Relaxed structures from a DFT study of the reaction PH2* + H* → PH* + H2(g) (elimination from an adsorbed fragment; the group's H leaves with the other site's H) at two neighbouring rebonded atoms at a step's foot (Si-PH2 and Si-H) on otherwise H-covered Si(001)-2×1 with rebonded SB steps

They can include metastable forms and reference structures, such as a clean host or a free molecule. Learned potentials proposed many of the starting structures, and made any amorphous part.

A slab (H91PSi204), relaxed in r2SCAN+rVV10 with the first 128 atoms held:
296
Lattice="15.3748 0 0 0 30.7495 0 0 0 27.5" pbc="T T F"
H 1.922 0.789 6
H 5.766 0.789 6
H 9.609 0.789 6
H 13.453 0.789 6
H 1.922 3.055 6
H 5.766 3.055 6
H 9.609 3.055 6
H 13.453 3.055 6
H 1.922 4.633 6
H 5.766 4.633 6
H 9.609 4.633 6
H 13.453 4.633 6
H 1.922 6.899 6
H 5.766 6.899 6
H 9.609 6.899 6
H 13.453 6.899 6
H 1.922 8.476 6
H 5.766 8.476 6
H 9.609 8.476 6
H 13.453 8.476 6
H 1.922 10.742 6
H 5.766 10.742 6
H 9.609 10.742 6
H 13.453 10.742 6
H 1.922 12.32 6
H 5.766 12.32 6
H 9.609 12.32 6
H 13.453 12.32 6
H 1.922 14.586 6
H 5.766 14.586 6
H 9.609 14.586 6
H 13.453 14.586 6
H 1.922 16.164 6
H 5.766 16.164 6
H 9.609 16.164 6
H 13.453 16.164 6
H 1.922 18.43 6
H 5.766 18.43 6
H 9.609 18.43 6
H 13.453 18.43 6
H 1.922 20.007 6
H 5.766 20.007 6
H 9.609 20.007 6
H 13.453 20.007 6
H 1.922 22.273 6
H 5.766 22.273 6
H 9.609 22.273 6
H 13.453 22.273 6
H 1.922 23.851 6
H 5.766 23.851 6
H 9.609 23.851 6
H 13.453 23.851 6
H 1.922 26.117 6
H 5.766 26.117 6
H 9.609 26.117 6
H 13.453 26.117 6
H 1.922 27.695 6
H 5.766 27.695 6
H 9.609 27.695 6
H 13.453 27.695 6
H 1.922 29.961 6
H 5.766 29.961 6
H 9.609 29.961 6
H 13.453 29.961 6
Si 1.922 1.922 6.968
Si 5.766 1.922 6.968
Si 9.609 1.922 6.968
Si 13.453 1.922 6.968
Si 1.922 5.766 6.968
Si 5.766 5.766 6.968
Si 9.609 5.766 6.968
Si 13.453 5.766 6.968
Si 1.922 9.609 6.968
Si 5.766 9.609 6.968
Si 9.609 9.609 6.968
Si 13.453 9.609 6.968
Si 1.922 13.453 6.968
Si 5.766 13.453 6.968
Si 9.609 13.453 6.968
Si 13.453 13.453 6.968
Si 1.922 17.297 6.968
Si 5.766 17.297 6.968
Si 9.609 17.297 6.968
Si 13.453 17.297 6.968
Si 1.922 21.14 6.968
Si 5.766 21.14 6.968
Si 9.609 21.14 6.968
Si 13.453 21.14 6.968
Si 1.922 24.984 6.968
Si 5.766 24.984 6.968
Si 9.609 24.984 6.968
Si 13.453 24.984 6.968
Si 1.922 28.828 6.968
Si 5.766 28.828 6.968
Si 9.609 28.828 6.968
Si 13.453 28.828 6.968
Si 0 1.922 8.327
Si 3.844 1.922 8.327
Si 7.687 1.922 8.327
Si 11.531 1.922 8.327
Si 0 5.766 8.327
Si 3.844 5.766 8.327
Si 7.687 5.766 8.327
Si 11.531 5.766 8.327
Si 0 9.609 8.327
Si 3.844 9.609 8.327
Si 7.687 9.609 8.327
Si 11.531 9.609 8.327
Si 0 13.453 8.327
Si 3.844 13.453 8.327
Si 7.687 13.453 8.327
Si 11.531 13.453 8.327
Si 0 17.297 8.327
Si 3.844 17.297 8.327
Si 7.687 17.297 8.327
Si 11.531 17.297 8.327
Si 0 21.14 8.327
Si 3.844 21.14 8.327
Si 7.687 21.14 8.327
Si 11.531 21.14 8.327
Si 0 24.984 8.327
Si 3.844 24.984 8.327
Si 7.687 24.984 8.327
Si 11.531 24.984 8.327
Si 0 28.828 8.327
Si 3.844 28.828 8.327
Si 7.687 28.828 8.327
Si 11.531 28.828 8.327
Si 0.001 3.843 9.63
Si 3.843 3.843 9.63
Si 7.688 3.844 9.63
Si 11.53 3.844 9.63
Si 3.882 11.515 9.646
Si 7.621 11.536 9.585
Si 11.597 11.536 9.585
Si 15.337 11.515 9.646
Si 3.863 26.91 9.616
Si 7.668 26.911 9.616
Si 11.551 26.911 9.616
Si 15.355 26.91 9.615
Si 3.869 15.378 9.673
Si 7.658 15.382 9.666
Si 11.561 15.382 9.666
Si 15.35 15.378 9.673
Si 3.876 19.218 9.71
Si 7.655 19.219 9.711
Si 11.564 19.219 9.711
Si 15.343 19.218 9.71
Si 3.869 23.056 9.669
Si 7.662 23.057 9.669
Si 11.556 23.057 9.669
Si 15.35 23.056 9.669
Si 3.853 7.725 9.809
Si 7.668 7.71 9.779
Si 11.551 7.71 9.779
Si 15.366 7.725 9.809
Si 3.846 30.719 9.795
Si 7.686 30.719 9.794
Si 11.533 30.719 9.795
Si 15.373 30.719 9.795
Si 9.609 11.605 10.701
Si 1.922 3.843 10.945
Si 5.766 3.841 10.943
Si 9.609 3.849 10.946
Si 13.453 3.841 10.944
Si 1.922 11.489 10.879
Si 9.609 15.418 10.934
Si 1.922 26.939 10.869
Si 9.609 26.943 10.869
Si 5.793 11.538 11.032
Si 13.425 11.538 11.032
Si 1.922 15.372 10.96
Si 1.922 19.215 11.007
Si 9.609 19.23 11.006
Si 1.922 23.054 10.953
Si 9.609 23.061 10.953
Si 5.766 26.856 10.958
Si 13.453 26.856 10.958
Si 5.768 15.413 11.081
Si 13.451 15.413 11.081
Si 5.766 23.007 11.073
Si 13.453 23.007 11.073
Si 9.609 7.731 11.155
Si 1.922 7.76 11.242
Si 5.765 19.215 11.173
Si 13.453 19.215 11.173
Si 1.922 30.678 11.234
Si 5.766 30.659 11.245
Si 9.609 30.681 11.234
Si 13.452 30.658 11.245
Si 5.78 7.785 11.28
Si 13.439 7.785 11.28
Si 9.609 13.425 12.106
Si 9.609 9.896 12.197
Si 1.922 13.384 12.175
Si 1.922 25.042 12.161
Si 9.609 25.047 12.161
Si 1.922 17.265 12.305
Si 9.609 17.286 12.304
Si 1.922 21.165 12.303
Si 9.609 21.175 12.305
Si 5.766 24.966 12.338
Si 13.453 24.965 12.338
Si 1.922 2.008 12.428
Si 5.767 2.003 12.427
Si 9.609 2.012 12.428
Si 13.452 2.002 12.427
Si 1.922 5.676 12.431
Si 5.766 5.678 12.427
Si 9.609 5.689 12.427
Si 13.453 5.678 12.427
Si 5.775 13.458 12.363
Si 13.443 13.458 12.363
Si 1.922 9.847 12.54
Si 1.922 28.587 12.525
Si 9.609 28.59 12.526
Si 5.765 17.267 12.555
Si 13.454 17.267 12.555
Si 5.765 21.162 12.555
Si 13.453 21.162 12.556
Si 5.765 28.557 12.559
Si 13.453 28.557 12.559
Si 5.852 9.854 12.705
Si 13.367 9.854 12.705
Si 7.789 13.135 13.549
Si 11.43 13.135 13.55
Si -0.001 2.636 13.642
Si 3.845 2.636 13.642
Si 7.688 2.64 13.642
Si 11.531 2.64 13.642
Si -0.002 5.046 13.644
Si 3.845 5.046 13.644
Si 7.687 5.052 13.641
Si 11.531 5.052 13.641
Si 0.06 13.128 13.585
Si 3.784 13.128 13.585
Si 0.063 25.302 13.567
Si 3.781 25.302 13.567
Si 7.75 25.304 13.567
Si 11.469 25.304 13.567
Si 7.99 10.651 13.725
Si 11.229 10.651 13.725
Si 0.024 27.801 13.736
Si 3.82 27.801 13.736
Si 7.711 27.802 13.737
Si 11.508 27.802 13.736
Si 0.016 10.626 13.778
Si 3.828 10.626 13.778
Si 0.116 17.179 13.805
Si 3.728 17.179 13.805
Si 7.802 17.181 13.801
Si 11.417 17.181 13.801
Si 0.116 21.255 13.803
Si 3.728 21.255 13.803
Si 7.802 21.257 13.804
Si 11.416 21.256 13.804
Si 0.712 15.068 14.908
Si 3.132 15.068 14.908
Si 8.405 15.067 14.89
Si 10.814 15.067 14.89
Si 0.712 23.368 14.9
Si 3.132 23.368 14.9
Si 8.399 23.37 14.901
Si 10.82 23.37 14.901
H -0.001 2.108 15.04
H 3.845 2.108 15.039
H 7.689 2.115 15.04
H 11.529 2.115 15.04
H 3.846 5.573 15.041
H 7.69 5.58 15.038
H 11.528 5.58 15.038
H 15.373 5.573 15.041
Si 0.715 19.217 14.98
Si 3.129 19.217 14.98
Si 8.402 19.218 14.98
Si 10.817 19.218 14.98
H 9.609 8.771 15.14
H 0.039 28.292 15.146
H 3.804 28.293 15.146
H 7.726 28.294 15.146
H 11.493 28.294 15.146
H 0.095 10.16 15.193
H 3.748 10.159 15.193
P 9.609 10.171 15.43
H 7.904 15.049 16.297
H 11.315 15.05 16.297
H 0.227 15.076 16.322
H 3.617 15.075 16.321
H 0.227 23.368 16.313
H 3.617 23.368 16.313
H 7.915 23.371 16.314
H 11.304 23.371 16.314
H 0.221 19.218 16.39
H 3.623 19.218 16.39
H 7.909 19.22 16.39
H 11.31 19.22 16.39
